Relaxed structures from a DFT study of an adlayer of SiF on Co/Si-terminated CoSi(100)

They can include metastable forms and reference structures, such as a clean host or a free molecule. Learned potentials proposed many of the starting structures, and made any amorphous part.

A slab (Co48F14Si62), relaxed in rev-vdW-DF2 with the first 48 atoms held:
124
Lattice="12.4992 0 0 -3.1248 9.3744 0 0 0 25" pbc="T T F"
Co 0 2.219 6
Co 6.25 2.219 6
Co 3.125 5.344 6
Co 9.374 5.344 6
Co 0 8.469 6
Co 6.25 8.469 6
Si 0.983 0 6.055
Si 7.232 0 6.055
Si 4.107 3.125 6.055
Si 10.357 3.125 6.055
Si 0.983 6.25 6.055
Si 7.232 6.25 6.055
Si 4.687 0.58 6.874
Si 10.937 0.58 6.874
Co 2.468 1.562 6.929
Co 8.718 1.562 6.929
Si 1.562 3.704 6.874
Si 7.812 3.704 6.874
Co -0.657 4.687 6.929
Co 5.593 4.687 6.929
Si -1.562 6.829 6.874
Si 4.687 6.829 6.874
Co 2.468 7.812 6.929
Co 8.718 7.812 6.929
Co 4.687 2.468 8.21
Co 10.937 2.468 8.21
Co 1.562 5.593 8.21
Co 7.812 5.593 8.21
Co -1.562 8.718 8.21
Co 4.687 8.718 8.21
Si 0.58 1.562 8.264
Si 6.829 1.562 8.264
Si 3.704 4.687 8.264
Si 9.954 4.687 8.264
Si 0.58 7.812 8.264
Si 6.829 7.812 8.264
Co 5.344 0 9.139
Co 11.594 0 9.139
Si 3.125 0.983 9.084
Si 9.374 0.983 9.084
Co 2.219 3.125 9.139
Co 8.469 3.125 9.139
Si 0 4.107 9.084
Si 6.25 4.107 9.084
Co -0.906 6.25 9.139
Co 5.344 6.25 9.139
Si 3.125 7.232 9.084
Si 9.374 7.232 9.084
Co 0.01 2.228 10.436
Co 6.242 2.216 10.431
Co 3.151 5.344 10.439
Co 9.368 5.332 10.442
Co 0.013 8.461 10.407
Co 6.261 8.46 10.422
Si 0.992 0.019 10.469
Si 4.115 3.136 10.497
Si 10.362 3.131 10.492
Si 7.226 6.244 10.503
Si 0.99 6.258 10.478
Si 4.105 9.368 10.478
Si 4.673 0.556 11.303
Si 10.966 0.58 11.29
Co 2.481 1.582 11.344
Co 8.732 1.555 11.306
Si 1.596 3.721 11.276
Si 7.812 3.708 11.297
Si -1.561 6.826 11.268
Si 4.714 6.829 11.289
Co 2.469 7.811 11.331
Co 8.713 7.811 11.336
Co -0.658 4.71 11.357
Co 5.598 4.692 11.417
Co 1.593 5.602 12.618
Co -1.518 8.673 12.557
Co 4.718 8.662 12.619
Si 6.828 1.525 12.696
Co 4.703 2.429 12.681
Co 11.013 2.461 12.687
Si 9.954 4.71 12.745
Co 7.817 5.584 12.717
Si 0.631 1.577 12.761
Si 3.723 4.761 12.762
Si 0.574 7.729 12.798
Si 6.862 7.808 12.77
Si 9.39 0.868 13.378
Si 0.113 4.011 13.425
Si 9.425 7.151 13.443
Si 3.126 0.882 13.489
Co 8.509 3.009 13.481
Si 3.132 7.149 13.464
Co 2.27 3.115 13.555
Si 6.269 3.892 13.57
Co 2.198 9.259 13.557
Co 8.533 9.284 13.589
Co -0.985 6.194 13.716
Co 5.385 6.389 13.924
Si 10.298 2.977 14.83
Si 1.027 0.037 14.88
Si 7.026 0.187 14.933
Si 4.111 3.045 14.887
Si 7.364 5.862 14.957
Si 7.895 3.729 15.521
Si 1.493 4.008 15.538
Si -0.913 4.765 15.54
Si -0.74 7.635 15.525
Si 5.483 8.035 15.607
Si 1.583 8.29 15.562
Si 7.6 9.17 15.612
Si 4.542 5.216 15.695
F 0.925 1.175 16.028
F 6.995 1.452 15.973
F 10.395 1.714 16.029
F 4.269 2.015 16.116
F 8.091 6.834 16.085
Si 2.375 6.107 16.227
F 1.727 3.294 16.972
F 5.43 4.972 17.039
F 1.841 9.027 16.987
F 8.121 3.386 17.07
F -1.084 4.874 17.14
F -1.033 7.384 17.097
F 8.235 9.124 17.083
F 5.264 7.626 17.167
F 2.174 6.143 17.828

A slab (Co48F15Si63), relaxed in rev-vdW-DF2 with the first 48 atoms held:
126
Lattice="12.4992 0 0 -3.1248 9.3744 0 0 0 25" pbc="T T F"
Co 0 2.219 6
Co 6.25 2.219 6
Co 3.125 5.344 6
Co 9.374 5.344 6
Co 0 8.469 6
Co 6.25 8.469 6
Si 0.983 0 6.055
Si 7.232 0 6.055
Si 4.107 3.125 6.055
Si 10.357 3.125 6.055
Si 0.983 6.25 6.055
Si 7.232 6.25 6.055
Si 4.687 0.58 6.874
Si 10.937 0.58 6.874
Co 2.468 1.562 6.929
Co 8.718 1.562 6.929
Si 1.562 3.704 6.874
Si 7.812 3.704 6.874
Co -0.657 4.687 6.929
Co 5.593 4.687 6.929
Si -1.562 6.829 6.874
Si 4.687 6.829 6.874
Co 2.468 7.812 6.929
Co 8.718 7.812 6.929
Co 4.687 2.468 8.21
Co 10.937 2.468 8.21
Co 1.562 5.593 8.21
Co 7.812 5.593 8.21
Co -1.562 8.718 8.21
Co 4.687 8.718 8.21
Si 0.58 1.562 8.264
Si 6.829 1.562 8.264
Si 3.704 4.687 8.264
Si 9.954 4.687 8.264
Si 0.58 7.812 8.264
Si 6.829 7.812 8.264
Co 5.344 0 9.139
Co 11.594 0 9.139
Si 3.125 0.983 9.084
Si 9.374 0.983 9.084
Co 2.219 3.125 9.139
Co 8.469 3.125 9.139
Si 0 4.107 9.084
Si 6.25 4.107 9.084
Co -0.906 6.25 9.139
Co 5.344 6.25 9.139
Si 3.125 7.232 9.084
Si 9.374 7.232 9.084
Co 0.018 2.23 10.427
Co 6.248 2.224 10.426
Co 3.133 5.339 10.443
Co 9.379 5.341 10.433
Co -0.002 8.457 10.42
Co 6.271 8.456 10.413
Si 0.99 0.016 10.488
Si 4.11 3.14 10.502
Si 10.373 3.135 10.479
Si 7.23 6.247 10.495
Si 0.979 6.253 10.489
Si 4.107 9.371 10.459
Si 4.669 0.57 11.293
Si 10.979 0.566 11.276
Co 2.471 1.579 11.344
Co 8.739 1.565 11.287
Si 1.576 3.719 11.31
Si 7.825 3.711 11.282
Si -1.568 6.835 11.293
Si 4.705 6.815 11.283
Co 2.457 7.812 11.318
Co -0.669 4.716 11.381
Co 5.597 4.692 11.419
Co 8.722 7.815 11.356
Co 11.03 2.406 12.633
Co 1.557 5.617 12.646
Co -1.53 8.682 12.623
Co 4.719 8.665 12.559
Si 6.857 1.553 12.672
Co 4.734 2.448 12.664
Si 9.962 4.691 12.741
Co 7.815 5.57 12.676
Si 0.646 1.597 12.8
Si 3.703 4.768 12.767
Si 0.565 7.745 12.807
Si 6.854 7.808 12.762
Si 9.384 0.853 13.342
Si 3.126 7.178 13.445
Si 3.143 0.905 13.476
Co 8.565 3.02 13.508
Si 6.344 3.889 13.548
Si 0.056 4.064 13.519
Si 9.369 7.138 13.49
Co 2.238 9.302 13.505
Co 2.26 3.135 13.607
Co 8.533 9.277 13.663
Co -1.027 6.186 13.812
Co 5.326 6.398 13.843
Si 10.478 2.77 14.779
Si 7.08 0.357 14.882
Si 4.176 3.012 14.859
Si 7.234 5.869 14.912
Si -2.065 9.342 14.97
Si 8.409 4.03 15.54
Si 5.406 8.065 15.538
Si 1.798 8.316 15.514
Si -0.48 7.682 15.575
Si 1.633 3.943 15.678
Si 4.625 5.173 15.665
Si 7.537 9.135 15.671
Si 10.354 5.541 15.754
F 7.043 1.551 15.97
F 4.393 1.944 16.046
F 0.977 1.167 16.071
F 10.182 1.465 16.076
Si 2.48 6.081 16.215
F 7.496 6.775 16.262
Si -0.64 3.923 16.406
F 9.842 6.539 16.923
F 2.254 3.237 17.019
F 5.522 4.968 17.005
F 2.096 9.009 16.952
F 8.312 3.489 17.052
F 5.023 7.646 17.066
F 8.271 9.001 17.09
F -0.34 7.301 17.159
F -0.768 3.115 17.789
F 2.334 6.196 17.818

A slab (Co48F15Si63), relaxed in rev-vdW-DF2 with the first 48 atoms held:
126
Lattice="12.4992 0 0 -3.1248 9.3744 0 0 0 25" pbc="T T F"
Co 0 2.219 6
Co 6.25 2.219 6
Co 3.125 5.344 6
Co 9.374 5.344 6
Co 0 8.469 6
Co 6.25 8.469 6
Si 0.983 0 6.055
Si 7.232 0 6.055
Si 4.107 3.125 6.055
Si 10.357 3.125 6.055
Si 0.983 6.25 6.055
Si 7.232 6.25 6.055
Si 4.687 0.58 6.874
Si 10.937 0.58 6.874
Co 2.468 1.562 6.929
Co 8.718 1.562 6.929
Si 1.562 3.704 6.874
Si 7.812 3.704 6.874
Co -0.657 4.687 6.929
Co 5.593 4.687 6.929
Si -1.562 6.829 6.874
Si 4.687 6.829 6.874
Co 2.468 7.812 6.929
Co 8.718 7.812 6.929
Co 4.687 2.468 8.21
Co 10.937 2.468 8.21
Co 1.562 5.593 8.21
Co 7.812 5.593 8.21
Co -1.562 8.718 8.21
Co 4.687 8.718 8.21
Si 0.58 1.562 8.264
Si 6.829 1.562 8.264
Si 3.704 4.687 8.264
Si 9.954 4.687 8.264
Si 0.58 7.812 8.264
Si 6.829 7.812 8.264
Co 5.344 0 9.139
Co 11.594 0 9.139
Si 3.125 0.983 9.084
Si 9.374 0.983 9.084
Co 2.219 3.125 9.139
Co 8.469 3.125 9.139
Si 0 4.107 9.084
Si 6.25 4.107 9.084
Co -0.906 6.25 9.139
Co 5.344 6.25 9.139
Si 3.125 7.232 9.084
Si 9.374 7.232 9.084
Co 0.023 2.235 10.388
Co 6.245 2.214 10.426
Si 10.361 3.181 10.418
Co 9.395 5.367 10.416
Co 6.267 8.453 10.421
Si 4.116 3.129 10.503
Co 3.133 5.326 10.455
Si 0.98 6.254 10.503
Si 7.241 6.262 10.492
Co -0.013 8.455 10.451
Si -2.139 9.361 10.509
Si 4.103 9.354 10.471
Si 4.701 0.566 11.283
Si 10.939 0.577 11.263
Co 8.713 1.552 11.286
Si 1.58 3.723 11.294
Si 7.825 3.7 11.272
Si 4.721 6.79 11.286
Si -1.59 6.853 11.343
Co 2.464 7.789 11.348
Co 2.485 1.565 11.358
Co -0.661 4.743 11.355
Co 5.588 4.683 11.421
Co 8.72 7.842 11.42
Co 10.981 2.489 12.47
Si 0.556 1.666 12.606
Co 7.831 5.541 12.582
Co 4.707 8.616 12.578
Si 6.85 1.571 12.691
Co 4.747 2.447 12.699
Co 1.587 5.57 12.685
Si 3.705 4.676 12.785
Si 9.957 4.732 12.762
Si 0.568 7.735 12.798
Si 6.871 7.841 12.773
Co -1.572 8.695 12.762
Si 3.228 0.829 13.423
Si 9.311 0.85 13.359
Co 8.589 2.998 13.489
Si -0.001 4.055 13.476
Si 3.202 7.095 13.491
Co 2.265 9.272 13.511
Si 6.392 3.987 13.585
Co 2.174 2.982 13.741
Si 9.326 7.241 13.713
Co 11.533 0.281 13.833
Co -0.94 6.165 13.804
Co 5.494 6.294 13.876
Si 1.14 0.62 14.72
Si 10.69 2.418 14.664
Si 7.218 0.251 14.865
Si 4.199 2.902 14.875
Si 7.54 6.067 14.989
Si 8.491 4.008 15.441
Si 1.99 8.325 15.522
Si 4.74 5.039 15.626
Si 0.242 6.779 15.566
Si 5.506 7.902 15.609
Si 10.396 5.489 15.675
Si 1.521 3.774 15.776
F 7.08 1.449 15.943
Si 7.5 9.225 15.901
F 4.382 1.842 16.074
F 1.665 0.222 16.186
Si 2.606 5.939 16.203
Si -0.774 3.699 16.416
F 9.872 1.131 16.631
F 7.42 6.571 16.556
F 9.982 6.507 16.855
F 8.331 3.491 16.952
F 5.528 4.803 17.015
F 2.097 8.888 17.025
F 2.175 3.082 17.101
F 4.988 7.519 17.105
F 8.535 8.855 17.058
F -0.077 6.85 17.152
F -0.929 2.992 17.846
F 2.536 6.101 17.803

A slab (Co48F16Si64), relaxed in rev-vdW-DF2 with the first 48 atoms held:
128
Lattice="12.4992 0 0 -3.1248 9.3744 0 0 0 25" pbc="T T F"
Co 0 2.219 6
Co 6.25 2.219 6
Co 3.125 5.344 6
Co 9.374 5.344 6
Co 0 8.469 6
Co 6.25 8.469 6
Si 0.983 0 6.055
Si 7.232 0 6.055
Si 4.107 3.125 6.055
Si 10.357 3.125 6.055
Si 0.983 6.25 6.055
Si 7.232 6.25 6.055
Si 4.687 0.58 6.874
Si 10.937 0.58 6.874
Co 2.468 1.562 6.929
Co 8.718 1.562 6.929
Si 1.562 3.704 6.874
Si 7.812 3.704 6.874
Co -0.657 4.687 6.929
Co 5.593 4.687 6.929
Si -1.562 6.829 6.874
Si 4.687 6.829 6.874
Co 2.468 7.812 6.929
Co 8.718 7.812 6.929
Co 4.687 2.468 8.21
Co 10.937 2.468 8.21
Co 1.562 5.593 8.21
Co 7.812 5.593 8.21
Co -1.562 8.718 8.21
Co 4.687 8.718 8.21
Si 0.58 1.562 8.264
Si 6.829 1.562 8.264
Si 3.704 4.687 8.264
Si 9.954 4.687 8.264
Si 0.58 7.812 8.264
Si 6.829 7.812 8.264
Co 5.344 0 9.139
Co 11.594 0 9.139
Si 3.125 0.983 9.084
Si 9.374 0.983 9.084
Co 2.219 3.125 9.139
Co 8.469 3.125 9.139
Si 0 4.107 9.084
Si 6.25 4.107 9.084
Co -0.906 6.25 9.139
Co 5.344 6.25 9.139
Si 3.125 7.232 9.084
Si 9.374 7.232 9.084
Co 0.012 2.209 10.419
Co 6.25 2.218 10.431
Co 3.123 5.328 10.432
Co 9.37 5.337 10.441
Co -0.01 8.463 10.437
Co 6.251 8.47 10.429
Si 0.973 0.021 10.476
Si 7.237 0.015 10.483
Si 4.107 3.125 10.496
Si 10.37 3.129 10.472
Si 0.992 6.235 10.471
Si 7.232 6.253 10.498
Si 4.696 0.562 11.295
Si 10.937 0.574 11.291
Si 1.569 3.672 11.314
Si 7.805 3.712 11.297
Co -0.617 4.705 11.313
Co 5.616 4.674 11.34
Si -1.587 6.83 11.288
Si 4.694 6.848 11.254
Co 2.491 7.818 11.313
Co 2.473 1.553 11.36
Co 8.703 1.594 11.357
Co 8.693 7.829 11.38
Co 4.723 2.403 12.645
Co 10.965 2.439 12.59
Si 0.612 7.758 12.645
Co -1.607 8.704 12.642
Si 6.851 1.632 12.749
Si 10.032 4.631 12.692
Co 1.577 5.513 12.69
Co 7.83 5.5 12.695
Co 4.72 8.753 12.677
Si 0.564 1.509 12.844
Si 3.717 4.651 12.758
Si 6.82 7.768 12.787
Si 9.422 0.939 13.441
Co 5.271 6.21 13.428
Si 3.171 7.101 13.38
Si 3.146 0.848 13.477
Si -0.04 4.061 13.489
Si 9.312 7.202 13.534
Co 2.297 2.982 13.583
Si 6.133 4.152 13.632
Co -0.954 6.293 13.552
Co 2.248 9.259 13.734
Co 8.322 9.309 13.751
Co 8.578 3.098 13.852
Si -1.015 8.353 14.814
Si 4.234 9.323 14.843
Si 8.696 5.2 14.864
Si 3.988 2.949 15.016
Si 1.556 5.771 15.009
Si 6.99 2.804 15.449
Si 1.177 8.016 15.432
Si 1.273 2.613 15.539
Si 5.301 1.193 15.618
Si 11.756 1.427 15.562
Si 5.529 6.692 15.557
Si -1.656 5.651 15.65
Si 7.328 8.383 15.654
Si 9.746 2.643 15.802
F 2.936 5.589 15.879
F 4.161 7.823 15.988
F -1.954 8.91 16.002
F 7.629 5.434 16.073
F 4.281 3.769 16.373
Si 0.179 4.502 16.47
Si 8.888 0.601 16.552
F 2.132 2.035 16.807
F 8.234 7.829 16.866
F 7.107 3.205 17.008
F 5.426 6.032 17.002
F -1.804 6.611 16.955
F 1.401 8.039 17.032
F 5.384 0.939 17.206
F 11.842 1.038 17.163
F 9.785 3.578 17.151
F 8.359 0.229 18.017
F 0.462 4.64 18.041

A slab (Co48F16Si64), relaxed in rev-vdW-DF2 with the first 48 atoms held:
128
Lattice="12.4992 0 0 -3.1248 9.3744 0 0 0 25" pbc="T T F"
Co 0 2.219 6
Co 6.25 2.219 6
Co 3.125 5.344 6
Co 9.374 5.344 6
Co 0 8.469 6
Co 6.25 8.469 6
Si 0.983 0 6.055
Si 7.232 0 6.055
Si 4.107 3.125 6.055
Si 10.357 3.125 6.055
Si 0.983 6.25 6.055
Si 7.232 6.25 6.055
Si 4.687 0.58 6.874
Si 10.937 0.58 6.874
Co 2.468 1.562 6.929
Co 8.718 1.562 6.929
Si 1.562 3.704 6.874
Si 7.812 3.704 6.874
Co -0.657 4.687 6.929
Co 5.593 4.687 6.929
Si -1.562 6.829 6.874
Si 4.687 6.829 6.874
Co 2.468 7.812 6.929
Co 8.718 7.812 6.929
Co 4.687 2.468 8.21
Co 10.937 2.468 8.21
Co 1.562 5.593 8.21
Co 7.812 5.593 8.21
Co -1.562 8.718 8.21
Co 4.687 8.718 8.21
Si 0.58 1.562 8.264
Si 6.829 1.562 8.264
Si 3.704 4.687 8.264
Si 9.954 4.687 8.264
Si 0.58 7.812 8.264
Si 6.829 7.812 8.264
Co 5.344 0 9.139
Co 11.594 0 9.139
Si 3.125 0.983 9.084
Si 9.374 0.983 9.084
Co 2.219 3.125 9.139
Co 8.469 3.125 9.139
Si 0 4.107 9.084
Si 6.25 4.107 9.084
Co -0.906 6.25 9.139
Co 5.344 6.25 9.139
Si 3.125 7.232 9.084
Si 9.374 7.232 9.084
Co 0.012 2.209 10.419
Co 6.25 2.218 10.431
Co 3.124 5.328 10.432
Co 9.37 5.337 10.441
Co -0.01 8.463 10.437
Co 6.251 8.47 10.428
Si 0.973 0.02 10.476
Si 7.237 0.015 10.484
Si 4.107 3.126 10.496
Si 10.37 3.129 10.472
Si 0.992 6.235 10.471
Si 7.232 6.252 10.497
Si 4.696 0.562 11.296
Si 10.937 0.574 11.291
Si 1.569 3.672 11.313
Si 7.805 3.711 11.297
Co -0.617 4.705 11.313
Co 5.616 4.675 11.34
Si -1.587 6.83 11.288
Si 4.694 6.848 11.254
Co 2.49 7.818 11.313
Co 2.473 1.553 11.36
Co 8.703 1.594 11.357
Co 8.693 7.829 11.379
Co 4.722 2.404 12.645
Co 10.965 2.439 12.59
Si 0.611 7.757 12.645
Co -1.607 8.705 12.642
Si 6.85 1.632 12.748
Si 10.032 4.631 12.692
Co 1.577 5.512 12.689
Co 7.829 5.5 12.696
Co 4.72 8.752 12.677
Si 0.564 1.509 12.844
Si 3.718 4.651 12.758
Si 6.82 7.767 12.787
Si 9.423 0.937 13.441
Co 5.269 6.21 13.43
Si 3.169 7.102 13.381
Si 3.145 0.849 13.476
Si -0.04 4.061 13.489
Si 9.313 7.201 13.534
Co 2.296 2.982 13.582
Si 6.133 4.153 13.632
Co -0.955 6.294 13.553
Co 2.247 9.261 13.731
Co 8.323 9.307 13.749
Co 8.579 3.095 13.851
Si -1.015 8.355 14.814
Si 4.232 9.328 14.841
Si 8.693 5.197 14.864
Si 3.984 2.947 15.017
Si 1.556 5.77 15.008
Si 6.986 2.804 15.445
Si 1.179 8.015 15.429
Si 1.269 2.614 15.537
Si 5.298 1.193 15.616
Si 11.755 1.424 15.562
Si 5.525 6.694 15.557
Si 7.326 8.382 15.648
Si -1.661 5.654 15.65
Si 9.745 2.639 15.802
F 2.931 5.586 15.884
F 4.155 7.824 15.986
F -1.952 8.913 16.003
F 7.625 5.43 16.072
F 4.284 3.771 16.37
Si 0.174 4.504 16.466
Si 8.886 0.598 16.552
F 2.131 2.042 16.807
F 8.232 7.827 16.861
F 7.107 3.2 17.005
F 5.424 6.038 17.004
F -1.808 6.613 16.956
F 1.403 8.037 17.029
F 9.784 3.576 17.148
F 5.386 0.938 17.205
F 11.84 1.034 17.163
F 8.361 0.222 18.017
F 0.458 4.639 18.038

A slab (Co48F16Si64), relaxed in rev-vdW-DF2 with the first 48 atoms held:
128
Lattice="12.4992 0 0 -3.1248 9.3744 0 0 0 25" pbc="T T F"
Co 0 2.219 6
Co 6.25 2.219 6
Co 3.125 5.344 6
Co 9.374 5.344 6
Co 0 8.469 6
Co 6.25 8.469 6
Si 0.983 0 6.055
Si 7.232 0 6.055
Si 4.107 3.125 6.055
Si 10.357 3.125 6.055
Si 0.983 6.25 6.055
Si 7.232 6.25 6.055
Si 4.687 0.58 6.874
Si 10.937 0.58 6.874
Co 2.468 1.562 6.929
Co 8.718 1.562 6.929
Si 1.562 3.704 6.874
Si 7.812 3.704 6.874
Co -0.657 4.687 6.929
Co 5.593 4.687 6.929
Si -1.562 6.829 6.874
Si 4.687 6.829 6.874
Co 2.468 7.812 6.929
Co 8.718 7.812 6.929
Co 4.687 2.468 8.21
Co 10.937 2.468 8.21
Co 1.562 5.593 8.21
Co 7.812 5.593 8.21
Co -1.562 8.718 8.21
Co 4.687 8.718 8.21
Si 0.58 1.562 8.264
Si 6.829 1.562 8.264
Si 3.704 4.687 8.264
Si 9.954 4.687 8.264
Si 0.58 7.812 8.264
Si 6.829 7.812 8.264
Co 5.344 0 9.139
Co 11.594 0 9.139
Si 3.125 0.983 9.084
Si 9.374 0.983 9.084
Co 2.219 3.125 9.139
Co 8.469 3.125 9.139
Si 0 4.107 9.084
Si 6.25 4.107 9.084
Co -0.906 6.25 9.139
Co 5.344 6.25 9.139
Si 3.125 7.232 9.084
Si 9.374 7.232 9.084
Co 0.005 2.213 10.422
Co 6.254 2.208 10.426
Co 3.119 5.33 10.427
Co 9.379 5.339 10.439
Co -0.007 8.464 10.441
Co 6.255 8.467 10.428
Si 0.974 0.024 10.476
Si 7.238 0.006 10.484
Si 4.106 3.123 10.483
Si 10.368 3.128 10.478
Si 0.99 6.241 10.477
Si 7.24 6.26 10.486
Si 4.698 0.563 11.3
Si 10.93 0.584 11.296
Si 1.566 3.685 11.313
Si 7.806 3.71 11.273
Co -0.621 4.709 11.324
Co 5.613 4.676 11.308
Si -1.583 6.836 11.297
Si 4.702 6.831 11.262
Co 2.498 7.814 11.329
Co 2.472 1.558 11.355
Co 8.692 1.587 11.368
Co 8.7 7.836 11.38
Co 4.733 2.427 12.631
Co 10.944 2.453 12.61
Co -1.599 8.716 12.647
Si 10.033 4.638 12.693
Si 3.726 4.665 12.736
Co 1.576 5.531 12.695
Co 7.859 5.507 12.663
Si 0.615 7.772 12.657
Co 4.72 8.705 12.676
Si 0.563 1.533 12.821
Si 6.849 1.604 12.762
Si 6.819 7.77 12.762
Si 3.187 7.084 13.405
Si 3.138 0.886 13.488
Si 9.395 0.933 13.465
Si -0.032 4.074 13.502
Si 6.223 4.072 13.488
Co 5.322 6.16 13.456
Co 2.294 3.023 13.57
Co -0.97 6.306 13.584
Si 9.308 7.231 13.553
Co 2.255 9.324 13.724
Co 8.341 9.345 13.725
Co 8.481 3.122 13.893
Si 8.688 5.221 14.84
Si -0.988 8.38 14.819
Si 4.061 3.069 14.924
Si 4.223 9.167 14.852
Si 1.574 5.814 15.032
Si 1.209 8.067 15.443
Si 11.844 1.414 15.545
Si 5.291 1.291 15.6
Si 1.315 2.684 15.55
Si 5.904 6.493 15.55
Si 7.403 8.416 15.61
Si 9.885 2.731 15.706
Si -1.677 5.687 15.682
Si 7.374 2.391 15.752
F 7.438 5.448 16.029
F 2.906 5.588 15.955
F -1.915 8.947 16.018
F 3.96 8.061 16.07
F 4.571 3.988 16.157
Si 8.945 0.623 16.518
Si 0.173 4.555 16.483
F 2.208 2.178 16.825
F 8.261 7.896 16.88
F -1.865 6.631 16.989
F 1.361 8.068 17.049
F 7.189 3.196 17.14
F 9.869 3.537 17.142
F 5.419 6.291 17.054
F 5.191 1.015 17.189
F 11.871 1.067 17.155
F 8.543 0.26 18.024
F 0.462 4.676 18.055

A slab (Co48F18Si66), relaxed in rev-vdW-DF2 with the first 48 atoms held:
132
Lattice="12.4992 0 0 -3.1248 9.3744 0 0 0 25" pbc="T T F"
Co 0 2.219 6
Co 6.25 2.219 6
Co 3.125 5.344 6
Co 9.374 5.344 6
Co 0 8.469 6
Co 6.25 8.469 6
Si 0.983 0 6.055
Si 7.232 0 6.055
Si 4.107 3.125 6.055
Si 10.357 3.125 6.055
Si 0.983 6.25 6.055
Si 7.232 6.25 6.055
Si 4.687 0.58 6.874
Si 10.937 0.58 6.874
Co 2.468 1.562 6.929
Co 8.718 1.562 6.929
Si 1.562 3.704 6.874
Si 7.812 3.704 6.874
Co -0.657 4.687 6.929
Co 5.593 4.687 6.929
Si -1.562 6.829 6.874
Si 4.687 6.829 6.874
Co 2.468 7.812 6.929
Co 8.718 7.812 6.929
Co 4.687 2.468 8.21
Co 10.937 2.468 8.21
Co 1.562 5.593 8.21
Co 7.812 5.593 8.21
Co -1.562 8.718 8.21
Co 4.687 8.718 8.21
Si 0.58 1.562 8.264
Si 6.829 1.562 8.264
Si 3.704 4.687 8.264
Si 9.954 4.687 8.264
Si 0.58 7.812 8.264
Si 6.829 7.812 8.264
Co 5.344 0 9.139
Co 11.594 0 9.139
Si 3.125 0.983 9.084
Si 9.374 0.983 9.084
Co 2.219 3.125 9.139
Co 8.469 3.125 9.139
Si 0 4.107 9.084
Si 6.25 4.107 9.084
Co -0.906 6.25 9.139
Co 5.344 6.25 9.139
Si 3.125 7.232 9.084
Si 9.374 7.232 9.084
Co 0.008 2.22 10.435
Co 6.256 2.203 10.427
Co 3.132 5.34 10.441
Co 9.38 5.334 10.428
Co 0.001 8.455 10.428
Co 6.251 8.469 10.444
Si 0.986 0.004 10.478
Si 4.113 3.128 10.475
Si 10.362 3.133 10.482
Si 0.986 6.244 10.492
Si 7.237 6.25 10.477
Si 4.105 9.365 10.489
Si 4.677 0.565 11.279
Si 10.961 0.595 11.278
Co 8.72 1.57 11.333
Si 1.579 3.717 11.296
Si 7.814 3.683 11.274
Co -0.647 4.696 11.334
Si -1.568 6.823 11.289
Si 4.698 6.835 11.296
Co 2.477 7.808 11.338
Co 2.467 1.574 11.353
Co 5.606 4.686 11.358
Co 8.722 7.82 11.358
Co 4.764 2.442 12.63
Co 10.943 2.446 12.64
Co 7.863 5.522 12.634
Si 0.583 1.656 12.718
Si 3.728 4.773 12.711
Co 1.569 5.54 12.683
Si 6.849 7.865 12.691
Co -1.541 8.701 12.651
Co 4.686 8.661 12.695
Si 6.851 1.475 12.752
Si 9.98 4.628 12.755
Si 0.589 7.754 12.751
Si 3.142 0.882 13.443
Si 9.389 0.883 13.417
Si 6.322 3.977 13.455
Si -0.023 4.058 13.504
Si 9.402 7.113 13.473
Si 3.092 7.183 13.517
Co 2.108 9.348 13.547
Co -0.966 6.234 13.581
Co 8.461 2.98 13.656
Co 2.328 3.119 13.729
Co 5.456 6.255 13.72
Co 11.608 0.057 13.754
Si 4.346 2.923 14.768
Si 7.476 6.109 14.777
Si -1.973 9.252 14.78
Si 5.253 7.832 15.395
Si 1.245 8.484 15.417
Si 7.588 2.058 15.485
Si 9.857 3.283 15.485
Si 2.233 4.611 15.46
Si 4.735 5.088 15.514
Si 10.625 5.478 15.484
Si 11.453 1.399 15.642
Si 1.544 2.022 15.567
Si 0.416 6.231 15.599
Si 7.744 8.281 15.564
Si 6.514 0.01 15.764
Si 2.932 6.928 16.027
F 4.561 2.013 16.08
Si -0.208 3.746 16.073
F 7.66 5.188 16.081
F -1.814 8.291 16.061
Si 9.274 0.64 16.483
F 6.913 2.888 16.681
F 0.474 9.132 16.664
F 10.019 6.042 16.852
F 2.131 1.782 17.032
F 2.451 4.196 17.036
F 5.224 4.888 17.02
F 5.522 7.338 16.971
F 8.289 7.994 17.046
F 9.439 3.312 17.082
F 12.001 1.075 17.162
F 0.187 6.488 17.202
F 6.392 0.254 17.373
F 2.942 6.765 17.619
F -0.292 3.686 17.674
F 9.173 0.458 18.056
